Relaxed point defects in CoAl2 (Fd-3m)

Each is one defect in a periodic cell, named by the atoms that it adds and removes. Nearby atoms may have rearranged, and its site needn't be the most stable one. Unless it was free, the lattice is the bulk crystal's, which may come from another functional.

One interstitial B atom (Al64BCo32), relaxed in r2SCAN with the lattice free:
97
Lattice="0 0 -10.8087 10.8087 0 0 0 -10.8087 0" pbc="T T T"
Al 8.107 -2.706 -10.806
Al 0.003 -0.001 -10.806
Co 2.374 -10.462 -10.486
Co 0.35 -8.438 -10.486
Co 7.759 -5.077 -10.486
Co 5.735 -3.053 -10.486
Al 9.459 -6.758 -9.987
Al 4.055 -1.353 -9.987
Al 8.921 -9.462 -9.462
Al 9.997 -4.053 -9.462
Al 1.35 -1.891 -9.462
Al 6.759 -0.815 -9.462
Al 4.589 -9.49 -9.434
Al 6.787 -7.292 -9.434
Al 1.322 -6.223 -9.434
Al 3.52 -4.026 -9.434
Al 4.055 -6.758 -8.854
Al 9.459 -1.353 -8.92
Co 2.374 -8.438 -8.462
Co 5.735 -5.077 -8.462
Co 0.335 -10.477 -8.447
Co 7.774 -3.039 -8.447
Al 0.003 -8.118 -8.114
Al 8.107 -5.397 -8.114
Al 5.415 -2.706 -8.114
Al 2.694 -0.001 -8.114
Co 8.455 -7.77 -7.766
Co 10.463 -5.745 -7.766
Co 3.042 -2.357 -7.766
Co 5.067 -0.349 -7.766
Al 6.759 -9.462 -7.3
Al 1.35 -4.053 -7.3
Al 9.459 -10.003 -6.762
Al 4.055 -8.936 -6.762
Al 1.876 -6.758 -6.762
Al 6.233 -6.758 -6.762
Al 4.055 -4.579 -6.762
Al 9.459 -3.512 -6.762
Al 0.809 -1.353 -6.762
Al 7.3 -1.353 -6.762
Al 1.35 -9.462 -6.224
Al 6.759 -4.053 -6.224
Co 10.463 -7.77 -5.758
Co 8.455 -5.745 -5.758
Co 5.067 -2.357 -5.758
Co 3.042 -0.349 -5.758
Al 8.107 -8.118 -5.409
Al 0.003 -5.397 -5.409
Al 2.694 -2.706 -5.409
Al 5.415 -0.001 -5.409
Co 7.774 -10.477 -5.077
Co 5.735 -8.438 -5.062
Co 2.374 -5.077 -5.062
Co 0.335 -3.039 -5.077
Al 4.055 -6.758 -4.669
Al 9.459 -1.353 -4.603
Al 3.52 -9.49 -4.09
Al 9.997 -9.462 -4.062
Al 1.322 -7.292 -4.09
Al 6.787 -6.223 -4.09
Al 8.921 -4.053 -4.062
Al 4.589 -4.026 -4.09
Al 6.759 -1.891 -4.062
Al 1.35 -0.815 -4.062
Al 9.459 -6.758 -3.536
Al 4.055 -1.353 -3.536
Co 5.735 -10.462 -3.038
Co 7.759 -8.438 -3.038
Co 0.35 -5.077 -3.038
Co 2.374 -3.053 -3.038
Al 5.397 -8.1 -2.699
Al 2.713 -5.416 -2.699
Al 0.003 -2.706 -2.718
Al 8.107 -0.001 -2.718
Co 2.943 -7.869 -2.469
Co 5.166 -5.646 -2.469
Co 8.455 -2.357 -2.37
Co 10.463 -0.349 -2.37
Al 1.322 -9.49 -1.892
Al 6.787 -4.026 -1.892
Al 4.055 -10.069 -1.357
Al 9.459 -8.936 -1.357
Al 0.743 -6.758 -1.357
B 4.055 -6.758 -1.357
Al 7.366 -6.758 -1.357
Al 9.459 -4.579 -1.357
Al 4.055 -3.446 -1.357
Al 1.876 -1.353 -1.357
Al 6.233 -1.353 -1.357
Al 6.787 -9.49 -0.823
Al 1.322 -4.026 -0.823
Co 10.463 -2.357 -0.345
Co 8.455 -0.349 -0.345
Co 5.166 -7.869 -0.246
Co 2.943 -5.646 -0.246
Al 2.713 -8.1 -0.015
Al 5.397 -5.416 -0.015
